Relaxed structures from a DFT study of gaseous SiF3(OPh); name: trifluoro(phenoxy)silane

They can include metastable forms and fragments. An ion may have rearranged or come apart. Learned potentials proposed many of the starting structures.

The neutral form of SiF3(OPh) (6 C, 3 F, 5 H, 1 O and 1 Si atoms, singlet), relaxed in ωB97X-D3(BJ):
16
pbc="F F F"
Si -1.615 0.833 -2.268
F -0.984 -0.218 -3.259
F -3.127 1.036 -2.643
F -0.851 2.194 -2.486
C -0.749 -0.385 1.367
C 0.308 -0.724 2.21
C 1.626 -0.667 1.752
C 1.882 -0.268 0.44
C 0.833 0.074 -0.416
C -0.478 0.012 0.057
O -1.558 0.339 -0.74
H -1.787 -0.424 1.705
H 0.098 -1.035 3.237
H 2.452 -0.933 2.416
H 2.91 -0.22 0.071
H 1.041 0.385 -1.443

The cation of SiF3(OPh) (6 C, 3 F, 5 H, 1 O and 1 Si atoms, charge +1, doublet), relaxed in ωB97X-D3(BJ):
16
pbc="F F F"
Si -1.619 0.849 -2.313
F -0.956 -0.233 -3.222
F -3.137 1.016 -2.579
F -0.831 2.193 -2.395
C -0.772 -0.39 1.379
C 0.263 -0.713 2.218
C 1.599 -0.651 1.741
C 1.889 -0.26 0.401
C 0.873 0.068 -0.456
C -0.481 0.009 0.024
O -1.504 0.309 -0.728
H -1.818 -0.419 1.692
H 0.067 -1.016 3.249
H 2.423 -0.909 2.413
H 2.928 -0.224 0.064
H 1.076 0.37 -1.487

The anion of SiF3(OPh) (6 C, 3 F, 5 H, 1 O and 1 Si atoms, charge -1, doublet), relaxed in ωB97X-D3(BJ):
16
pbc="F F F"
Si -1.507 0.459 -2.476
F -1.508 0.061 -4.109
F -3.033 1.04 -2.474
F -0.548 1.78 -2.647
C -0.759 -0.383 1.393
C 0.263 -0.764 2.259
C 1.605 -0.678 1.866
C 1.896 -0.196 0.586
C 0.881 0.197 -0.29
C -0.474 0.107 0.099
O -1.487 0.47 -0.682
H -1.809 -0.455 1.69
H 0.01 -1.138 3.258
H 2.408 -0.98 2.545
H 2.939 -0.116 0.259
H 1.123 0.595 -1.277

The neutral form of SiF2(OPh) (6 C, 2 F, 5 H, 1 O and 1 Si atoms, doublet), relaxed in ωB97X-D3(BJ):
15
pbc="F F F"
Si 2.104 0.061 -2.278
F 2.938 -0.998 -3.123
F 3.159 0.911 -1.428
C 0.603 0.529 0.631
C -0.345 0.929 1.574
C -1.643 0.418 1.537
C -1.995 -0.501 0.544
C -1.061 -0.904 -0.409
C 0.233 -0.384 -0.359
O 1.147 -0.825 -1.299
H 1.625 0.913 0.662
H -0.06 1.646 2.35
H -2.379 0.732 2.281
H -3.01 -0.908 0.51
H -1.316 -1.62 -1.193

The cation of SiF2(OPh) (6 C, 2 F, 5 H, 1 O and 1 Si atoms, charge +1, singlet), relaxed in ωB97X-D3(BJ):
15
pbc="F F F"
Si 1.974 -1.119 -2.212
F 3.184 -0.192 -2.02
F 2.133 -2.169 -3.319
C 0.688 0.701 0.287
C 0.01 1.364 1.312
C -1.281 0.969 1.671
C -1.91 -0.087 1.008
C -1.253 -0.764 -0.022
C 0.026 -0.342 -0.343
O 0.675 -1.063 -1.406
H 1.7 1.003 0.001
H 0.499 2.191 1.832
H -1.803 1.493 2.476
H -2.92 -0.391 1.291
H -1.721 -1.594 -0.557

The anion of SiF2(OPh) (6 C, 2 F, 5 H, 1 O and 1 Si atoms, charge -1, singlet), relaxed in ωB97X-D3(BJ):
15
pbc="F F F"
Si -2.606 0.069 2.132
F -1.711 -1.241 2.68
F -1.588 1.25 2.756
C 0.402 -0.035 0.76
C 1.656 -0.079 0.15
C 1.792 -0.053 -1.243
C 0.635 0.018 -2.026
C -0.625 0.064 -1.429
C -0.768 0.039 -0.025
O -2.004 0.087 0.48
H 0.308 -0.056 1.846
H 2.549 -0.135 0.781
H 2.781 -0.087 -1.71
H 0.713 0.04 -3.119
H -1.535 0.12 -2.032
